Relaxed structures from a DFT study of these cases:
- a regular C-C bond with added 2 F near the interface of SiO2 on the polar faces of 4H-SiC (model 4)
- a regular C-C bond near the interface of SiO2 on the polar faces of 4H-SiC (model 4)

They can include metastable forms and reference structures, such as a clean host or a free molecule. Learned potentials proposed many of the starting structures, and made any amorphous part.

A periodic cell (C92F2H8O62Si118, charge -2), relaxed in HSE06:
282
Lattice="11.0972 0 0 -0.4268 11.089 0 -0.2095 -0.4619 25.8273" pbc="T T T"
C 10.211 9.202 0.563
C 1.639 0.382 0.72
C 9.73 1.112 0.723
C 6.699 1.905 0.69
C 0.755 3.321 0.71
C 8.876 4.108 0.653
C 7.17 9.95 0.695
C 3.762 2.565 0.833
C 5.914 4.702 0.803
C 2.938 5.525 0.779
C -0.049 6.271 0.768
C 8.041 7.022 0.8
C 5.066 7.727 0.836
C 2.178 8.553 0.773
C 4.173 10.655 0.755
Si 6.31 0.141 1.269
Si 0.344 1.6 1.349
Si 8.44 2.361 1.302
Si 10.587 4.56 1.345
Si 1.675 6.781 1.315
Si 9.765 7.511 1.321
Si 0.799 9.736 1.323
Si 8.915 10.448 1.268
Si 3.343 0.833 1.385
Si 2.472 3.808 1.359
Si 7.619 5.294 1.378
Si 4.64 5.995 1.367
Si 6.766 8.229 1.399
Si 5.439 3.047 1.522
Si 3.836 8.961 1.528
C 6.348 0.124 3.197
C 0.36 1.595 3.232
C 8.466 2.344 3.209
C 10.599 4.553 3.232
C 1.661 6.786 3.22
C 9.762 7.521 3.219
C 0.793 9.721 3.217
C 8.91 10.457 3.183
C 3.352 0.842 3.266
C 2.487 3.808 3.251
C 7.621 5.289 3.261
C 4.655 6.012 3.262
C 6.775 8.252 3.272
C 5.475 3.055 3.35
C 3.809 8.982 3.354
Si 9.747 1.101 3.842
Si -0.055 6.287 3.849
Si 1.639 0.359 3.869
Si 6.778 1.829 3.89
Si 3.757 2.57 3.912
Si 0.78 3.321 3.869
Si 8.901 4.057 3.874
Si 5.924 4.794 3.914
Si 2.931 5.538 3.864
Si 8.061 7.019 3.877
Si 5.085 7.738 3.919
Si 2.074 8.495 3.887
Si 10.182 9.236 3.854
Si 7.202 9.983 3.853
Si 4.229 10.724 3.899
C 1.645 0.366 5.745
C 9.75 1.104 5.731
C 0.785 3.321 5.743
C 2.932 5.542 5.739
C -0.058 6.284 5.73
C 10.182 9.244 5.734
C 7.201 9.987 5.74
C 6.781 1.837 5.767
C 3.777 2.577 5.774
C 8.905 4.055 5.752
C 5.928 4.799 5.777
C 8.057 7.019 5.754
C 5.077 7.754 5.779
C 2.072 8.503 5.755
C 4.226 10.726 5.768
Si 8.056 0.612 6.406
Si 5.073 1.353 6.415
Si 2.067 2.097 6.39
Si 10.18 2.825 6.394
Si 7.206 3.563 6.412
Si 4.212 4.308 6.388
Si 1.221 5.049 6.367
Si 9.334 5.782 6.383
Si 6.35 6.523 6.408
Si 3.36 7.267 6.385
Si 0.363 8.01 6.38
Si 8.476 8.751 6.382
Si 5.502 9.489 6.407
Si 2.511 10.231 6.388
Si 10.606 10.97 6.38
C 1.225 5.053 8.237
C -0.06 -0.107 8.259
C 8.055 0.617 8.29
C 5.078 1.353 8.294
C 2.075 2.111 8.26
C 10.183 2.827 8.283
C 7.209 3.566 8.297
C 4.22 4.307 8.254
C 9.33 5.783 8.262
C 6.339 6.527 8.277
C 3.364 7.27 8.255
C 0.364 8.016 8.258
C 8.473 8.754 8.261
C 5.504 9.495 8.293
C 2.517 10.237 8.263
Si 1.66 0.389 8.879
Si 9.752 1.104 8.942
Si 3.791 2.587 8.895
Si 0.792 3.342 8.902
Si 8.917 4.062 8.938
Si 5.919 4.797 8.909
Si 2.938 5.536 8.865
Si -0.055 6.277 8.873
Si 8.045 7.021 8.885
Si 5.064 7.77 8.913
Si 2.086 8.506 8.876
Si 10.179 9.261 8.883
Si 7.212 9.989 8.94
Si 4.22 10.72 8.942
Si 6.782 1.847 8.955
C 1.669 0.403 10.727
C 3.796 2.586 10.749
C 2.945 5.529 10.713
C -0.048 6.279 10.73
C 8.04 7.023 10.739
C 2.089 8.504 10.73
C 10.184 9.27 10.743
C 9.746 1.106 10.828
C 6.782 1.851 10.836
C 0.792 3.357 10.772
C 8.922 4.069 10.826
C 5.915 4.795 10.776
C 5.062 7.778 10.79
C 7.219 9.996 10.825
C 4.222 10.718 10.83
Si 1.672 6.762 11.325
Si 9.767 7.527 11.305
Si 0.815 9.763 11.317
Si 3.372 0.887 11.435
Si 0.372 1.62 11.386
Si 2.522 3.804 11.382
Si 7.617 5.297 11.409
Si 4.631 6.04 11.38
Si 6.783 8.27 11.416
Si 6.362 0.131 11.508
Si 8.479 2.35 11.532
Si 5.477 3.067 11.456
Si 10.627 4.593 11.484
Si 3.763 8.994 11.471
Si 8.926 10.467 11.528
C 9.761 7.528 13.111
C 0.857 9.803 13.132
C 0.369 1.633 13.208
C 4.61 6.057 13.242
C 1.709 6.71 13.156
C 3.396 1.057 13.333
C 5.295 3.052 13.342
C 2.626 3.701 13.255
C 7.579 5.292 13.282
C 6.794 8.262 13.292
C 6.377 0.113 13.384
C 8.45 2.364 13.43
C 3.735 9.001 13.4
C 10.656 4.628 13.455
C 8.952 10.438 13.535
C 3.743 2.63 13.723
Si 1.654 0.422 13.828
Si 2.939 5.475 13.836
Si 8.111 7.035 13.79
Si 0.86 3.291 13.93
Si 5.819 4.792 13.866
Si 0.014 6.494 13.891
Si 5.089 7.748 13.892
Si 1.92 8.45 13.872
Si 10.372 9.131 13.903
Si 9.831 1.161 14.05
Si 8.876 4.109 14.005
Si 7.169 9.957 14.05
Si 4.211 10.802 14.052
Si 6.637 1.843 14.214
H 3.696 2.655 14.805
C 0.405 8.031 15.097
F 5.236 1.38 15.216
O 1.423 0.29 15.423
O 8.453 7.049 15.401
O 0.921 3.072 15.538
O 5.681 4.93 15.498
O 2.844 5.454 15.473
O 5.402 7.53 15.501
O 10.245 1.298 15.594
O 8.685 4.444 15.621
O 4.212 10.226 15.617
O 7.371 2.031 15.744
O 6.829 9.855 15.684
H 0.416 8.107 16.177
Si 0.765 1.57 16.294
Si 8.496 5.819 16.455
Si 5.642 6.244 16.461
Si 5.485 10.124 16.599
F 2.255 1.778 17.044
Si 2.951 5.511 17.077
Si 6.844 1.817 17.251
O 7.075 6.076 17.256
O 9.806 5.854 17.398
O 4.334 6.325 17.42
O 6.235 0.348 17.475
O 1.497 6.111 17.523
O 5.666 2.881 17.592
O 0.077 1.386 17.778
O 5.017 9.146 17.843
O 3.303 4.167 17.898
Si 0.03 6.264 18.205
O 8.014 1.895 18.399
Si 4.562 3.439 18.608
O -0.249 7.82 18.584
Si 0.168 0.905 19.268
Si 4.62 9.656 19.328
O 10.461 10.395 19.323
O 3.942 -0.255 19.396
O 3.865 2.32 19.498
O 0.084 5.301 19.534
O 5.455 4.338 19.665
Si -0.004 8.974 19.683
Si 8.524 1.956 19.929
O 1.589 9.073 19.879
O 1.614 1.014 20.011
Si 3.222 1.003 20.102
O 10.135 1.793 20.053
O 5.943 10.117 20.085
O 2.283 6.522 20.263
O 4.054 8.431 20.251
O 7.941 3.385 20.49
Si 1.116 5.492 20.739
Si 2.56 8.068 20.676
O 7.992 0.776 20.934
Si 6.442 3.896 20.867
O 8.212 9.244 20.988
O 10.554 8.429 21.117
Si 7.067 10.361 21.166
O 1.832 4.183 21.378
O 5.786 2.62 21.607
O 3.638 1.074 21.702
O 8.555 6.726 21.767
Si 9.134 8.235 21.822
O 6.507 5.14 21.908
O 0.419 6.17 22.038
O 2.177 8.205 22.265
Si 4.545 2.144 22.489
O 6.541 10.045 22.669
Si 7.466 6.083 22.777
Si 2.426 4.359 22.887
O 3.745 3.473 22.965
Si 1.4 7.008 23.043
O 2.61 5.927 23.331
O 6.622 7.35 23.424
O 9.184 8.542 23.431
Si 6.234 8.914 23.774
O 5.181 1.539 23.872
O 8.216 5.15 23.914
O 4.629 9.002 23.99
O 0.981 1.413 24.125
O 7.635 2.529 24.069
O 10.095 3.22 24.108
O 1.429 3.913 24.054
O -0.019 10.042 24.09
O 2.964 -0.358 24.162
O 0.334 7.45 24.185
Si 10.378 8.661 24.525
Si 8.633 3.708 24.592
Si 1.467 -0.01 24.694
Si 0.455 2.831 24.69
Si 6.242 2.262 24.858
Si 3.455 9.612 24.898
O 7.026 9.431 25.089
O 5.727 3.821 25.232
O 2.44 8.325 25.231
H 9.528 0.66 25.452
H 2.76 5.075 25.517
H -0.26 5.799 25.502
H 7.792 6.562 25.538
H 3.622 2.112 25.568
H 4.799 7.278 25.573
